Relaxed surfaces of Be4O4BN (Cmc21)

Miller indices refer to the conventional cell with roughly a = 2.6 Å, b = 23.2 Å, c = 4.3 Å. A slab's termination, or an adsorbate's site, needn't be the most stable one. Unless it was free, the lattice is the bulk crystal's, which may come from another functional.

A (1 15 0) slab (16 B, 64 Be, 16 N and 64 O atoms), relaxed in r2SCAN:
160
Lattice="4.3276 0 0 0 22.9681 0 0 0 22.9364" pbc="T T F"
O 0.544 0.654 6.702
O 2.707 3.793 6.732
O 2.708 17.42 6.745
O 0.544 18.924 6.718
O 2.707 22.103 6.676
O 0.544 5.312 6.821
O 2.703 8.317 6.842
Be 2.044 0.504 6.864
Be 4.201 3.942 6.933
N 0.719 14.104 6.914
Be 4.208 17.556 6.91
Be 2.044 18.789 6.888
Be 4.205 22.251 6.858
Be 2.045 5.154 6.965
O 0.546 9.834 6.99
Be 4.189 8.469 7.08
Be 2.079 9.69 7.097
N 2.883 12.808 7.112
B 4.321 12.902 7.236
B 2.092 14.016 7.16
Be 2.155 21.289 7.942
O 2.679 1.433 7.994
Be 4.318 1.459 7.972
Be 2.156 2.971 7.995
O 2.682 15.061 8.05
Be 2.145 16.628 8.001
O 2.677 19.744 7.999
Be 4.318 19.763 7.963
O 0.513 21.309 7.982
O 0.513 2.998 8.052
O 2.685 6.023 8.125
Be 4.313 6.059 8.119
Be 0.035 15.088 8.061
O 0.512 16.641 8.065
O 0.514 7.575 8.226
Be 2.187 7.553 8.167
N 0.657 11.959 8.188
B 2.213 11.953 8.177
B 0.058 10.542 8.266
N 2.806 10.561 8.33
O 2.677 22.078 9.335
O 0.514 0.68 9.374
Be 2.153 0.664 9.37
O 2.679 3.721 9.402
Be 4.308 3.746 9.449
O 2.674 17.418 9.41
Be 4.314 17.442 9.434
O 0.512 18.996 9.383
Be 2.152 18.982 9.39
Be 4.314 22.093 9.359
O 0.51 5.291 9.515
Be 2.188 5.273 9.506
N 0.636 9.74 9.51
B 2.206 9.755 9.548
O 0.518 14.391 9.543
B 0.04 8.31 9.614
N 2.799 8.317 9.626
Be 0.023 12.825 9.577
O 2.686 12.816 9.575
Be 2.142 14.349 9.553
O 2.684 1.431 10.693
Be 4.311 1.449 10.717
O 2.679 19.772 10.711
Be 4.317 19.785 10.712
O 0.517 21.335 10.695
Be 2.155 21.326 10.681
O 0.514 2.993 10.786
Be 2.189 2.983 10.761
N 0.634 7.47 10.775
B 2.204 7.487 10.801
O 2.68 15.161 10.841
O 0.513 16.718 10.804
Be 2.151 16.705 10.79
B 0.041 6.026 10.854
N 2.797 6.047 10.896
Be 0.028 10.545 10.875
O 2.679 10.531 10.856
O 0.523 12.099 10.932
Be 2.151 12.084 10.904
Be 4.319 15.172 10.851
N 0.633 5.193 12.041
O 2.687 22.109 12.004
Be 4.315 22.125 12.033
O 0.515 0.71 12.081
Be 2.192 0.695 12.062
B 0.04 3.754 12.135
B 2.204 5.214 12.082
O 2.677 17.49 12.132
Be 4.314 17.503 12.146
O 0.516 19.047 12.095
Be 2.155 19.036 12.085
N 2.798 3.77 12.161
O 2.678 8.247 12.151
Be 0.025 8.257 12.175
O 0.52 9.809 12.243
Be 2.148 9.791 12.219
O 2.681 12.873 12.241
O 0.515 14.436 12.225
Be 2.153 14.424 12.225
Be 4.319 12.883 12.256
N 0.635 2.923 13.311
B 2.203 2.93 13.322
B 0.042 1.485 13.389
N 2.8 1.5 13.427
O 2.673 5.949 13.422
Be 0.024 5.968 13.431
O 2.682 19.817 13.393
Be 4.306 19.859 13.383
O 0.522 21.393 13.362
Be 2.187 21.383 13.359
O 0.516 7.519 13.535
Be 2.144 7.495 13.488
Be 4.315 15.226 13.547
O 0.51 16.791 13.527
Be 2.15 16.766 13.502
O 2.677 10.56 13.562
Be 4.317 10.576 13.567
O 0.513 12.13 13.601
Be 2.15 12.116 13.577
O 2.675 15.213 13.554
N 0.642 0.679 14.607
B 2.222 0.698 14.671
O 2.678 3.665 14.711
N 2.821 22.249 14.749
Be 0.023 3.687 14.77
O 0.521 5.217 14.811
Be 2.149 5.182 14.817
B 0.049 22.255 14.759
O 2.677 8.242 14.884
Be 4.32 8.269 14.942
O 0.515 9.807 14.943
O 0.513 14.464 14.937
O 2.676 17.567 14.872
Be 4.308 17.58 14.936
O 0.519 19.147 14.887
Be 2.199 19.12 14.875
Be 2.154 9.781 14.965
O 2.677 12.899 14.955
Be 4.319 12.919 14.995
Be 2.154 14.445 14.974
B 2.157 21.306 15.701
Be 4.243 1.55 15.84
B 4.256 20.192 15.776
N 0.72 21.401 15.825
O 2.71 1.406 15.947
Be 2.025 2.771 15.856
Be 4.209 6.087 15.971
Be 2.037 7.298 16.003
Be 4.207 15.419 16.049
Be 2.044 16.652 16.026
N 2.882 20.104 16.022
O 0.54 2.923 16.094
O 2.708 5.928 16.116
Be 4.208 10.736 16.073
Be 2.041 11.957 16.078
O 0.543 7.448 16.205
O 2.708 10.586 16.234
O 2.708 15.284 16.219
O 0.545 16.789 16.191
O 0.544 12.105 16.26

A (170) slab (10 B, 40 Be, 10 N and 40 O atoms), relaxed in r2SCAN with the first 40 atoms held:
100
Lattice="4.3276 0 0 0 14.8404 0 0 0 23.9765" pbc="T T F"
O 0.505 3.905 10.086
Be 2.182 3.89 10.074
O 2.672 14.615 10.173
Be 4.307 14.632 10.187
N 0.627 6.411 10.393
B 2.197 6.446 10.421
O 2.674 2.425 10.596
Be 4.302 2.451 10.617
Be 2.138 9.095 10.843
O 0.51 9.121 10.864
B 0.033 5.101 11.039
N 2.791 5.135 11.067
O 0.508 11.772 11.287
Be 2.143 11.755 11.273
O 2.668 7.641 11.374
Be 0.018 7.656 11.386
O 0.508 14.433 11.718
Be 2.145 14.414 11.703
O 2.672 10.307 11.809
Be 4.309 10.325 11.824
Be 2.182 2.243 12.141
O 0.505 2.258 12.153
O 2.672 12.968 12.24
Be 4.307 12.984 12.253
N 0.627 4.764 12.46
B 2.197 4.798 12.488
O 2.674 0.778 12.662
Be 4.302 0.804 12.683
Be 2.138 7.448 12.91
O 0.51 7.474 12.931
B 0.033 3.453 13.105
N 2.791 3.488 13.133
Be 2.143 10.108 13.34
O 2.668 5.994 13.44
O 0.508 10.125 13.353
Be 0.018 6.009 13.452
O 0.508 12.786 13.785
Be 2.145 12.767 13.77
O 2.672 8.659 13.875
Be 4.309 8.678 13.89
O 0.532 12.457 6.695
Be 2.025 12.39 6.9
O 0.527 0.289 7.133
O 2.7 11.06 7.232
Be 2.004 0.239 7.349
Be 4.2 11.243 7.349
Be 4.314 13.711 7.535
O 0.525 2.934 7.585
O 2.667 13.683 7.604
Be 2.003 2.878 7.781
Be 4.314 1.503 7.992
O 0.528 5.585 8.041
O 2.667 1.481 8.053
Be 2.043 5.54 8.209
Be 4.312 4.145 8.434
O 2.672 4.118 8.459
N 0.699 8.031 8.473
B 2.055 8.026 8.713
Be 2.134 10.733 8.675
O 0.506 10.769 8.742
B 0.074 6.727 8.919
N 2.81 6.772 8.986
Be 0.033 9.286 9.249
O 2.683 9.257 9.242
O 0.505 13.427 9.198
Be 2.133 13.402 9.216
O 0.505 1.244 9.647
Be 2.127 1.223 9.663
O 2.667 11.951 9.731
Be 4.311 11.989 9.747
O 0.511 0.592 14.173
Be 2.176 0.581 14.179
O 2.668 11.321 14.315
Be 4.288 11.341 14.299
N 0.634 3.15 14.531
B 2.213 3.216 14.583
O 2.672 13.965 14.72
Be 4.279 14.011 14.686
O 0.51 5.81 15.072
Be 2.15 5.783 15.094
B 0.033 1.897 15.18
N 2.809 1.901 15.174
Be 4.214 4.389 15.314
O 2.694 4.34 15.474
Be 2.159 8.43 15.536
O 0.507 8.454 15.488
Be 4.172 7.049 15.757
O 2.693 6.995 15.943
O 0.503 11.126 15.92
Be 2.157 11.094 15.97
Be 4.171 9.711 16.181
B 2.147 1.316 16.38
O 2.692 9.66 16.38
O 0.513 13.813 16.416
Be 2.19 13.765 16.433
N 0.707 1.438 16.465
Be 4.17 12.377 16.644
B 4.24 0.29 16.847
O 2.691 12.326 16.82
N 2.869 0.293 17.091

A (150) slab (10 B, 40 Be, 10 N and 40 O atoms), relaxed in r2SCAN:
100
Lattice="4.3276 0 0 0 13.3542 0 0 0 23.4691" pbc="T T F"
O 0.538 1.235 6.738
O 0.536 3.945 6.724
O 0.535 6.664 6.757
Be 2.017 1.213 6.918
Be 2.016 3.931 6.934
O 0.538 9.367 6.853
N 0.707 11.831 6.921
Be 2.015 6.641 6.959
Be 2.055 9.351 7.022
B 2.061 11.865 7.143
Be 0.002 2.59 7.353
O 2.677 2.569 7.41
O 2.676 5.282 7.417
Be 4.325 5.297 7.355
Be 4.317 7.993 7.417
Be 0.041 13.233 7.381
O 2.691 13.191 7.414
O 2.679 7.972 7.453
B 0.082 10.62 7.56
N 2.82 10.678 7.623
O 0.516 2.614 9.025
Be 2.136 2.597 9.043
O 0.518 5.312 9.032
Be 2.14 5.293 9.05
O 0.515 8.016 9.088
Be 2.178 8.001 9.101
N 0.643 10.517 9.092
B 2.198 10.556 9.122
O 0.517 13.298 9.084
Be 2.122 13.262 9.098
O 2.678 1.257 9.787
Be 4.325 1.279 9.796
O 2.679 3.943 9.768
Be 4.325 3.961 9.769
O 2.684 6.626 9.782
Be 4.321 6.652 9.793
Be 0.04 11.923 9.815
O 2.679 11.905 9.815
B 0.057 9.325 9.87
N 2.805 9.365 9.896
O 0.516 3.983 11.342
Be 2.153 3.966 11.335
N 0.64 9.214 11.325
B 2.209 9.252 11.344
O 0.515 1.298 11.365
Be 2.149 1.281 11.358
O 0.516 6.691 11.362
Be 2.192 6.677 11.357
Be 2.147 11.944 11.377
O 0.521 11.974 11.39
O 2.679 2.624 12.104
Be 4.313 2.642 12.111
O 2.684 5.302 12.079
Be 4.31 5.332 12.092
B 0.045 8.024 12.125
N 2.804 8.062 12.145
Be 0.028 10.6 12.112
O 2.679 10.585 12.107
O 2.68 13.294 12.127
Be 4.317 13.311 12.134
N 0.641 7.911 13.573
B 2.221 7.951 13.599
Be 2.161 2.643 13.673
O 0.514 2.666 13.682
O 0.515 5.372 13.654
Be 2.204 5.354 13.654
Be 2.157 10.625 13.676
O 0.52 10.651 13.687
O 0.515 13.333 13.701
Be 2.161 13.316 13.7
B 0.034 6.721 14.347
O 2.68 1.309 14.445
Be 4.3 1.326 14.426
O 2.681 3.979 14.385
Be 4.286 4.014 14.371
N 2.807 6.76 14.377
Be 0.014 9.275 14.368
O 2.678 9.26 14.381
O 2.682 11.965 14.437
Be 4.304 11.983 14.419
N 0.656 6.599 15.846
B 2.246 6.656 15.909
O 0.515 9.305 16.016
Be 2.166 1.332 16.116
O 0.513 1.354 16.059
Be 2.205 4.043 16.088
O 0.527 4.086 16.055
Be 2.154 9.283 16.052
O 0.512 11.994 16.052
Be 2.162 11.979 16.114
B 4.225 5.412 16.326
Be 4.219 7.925 16.447
N 2.871 5.445 16.548
Be 4.179 10.635 16.51
Be 4.18 13.346 16.535
Be 4.18 2.709 16.551
O 2.702 7.91 16.616
O 2.702 2.687 16.731
O 2.698 10.613 16.712
O 2.7 13.332 16.745
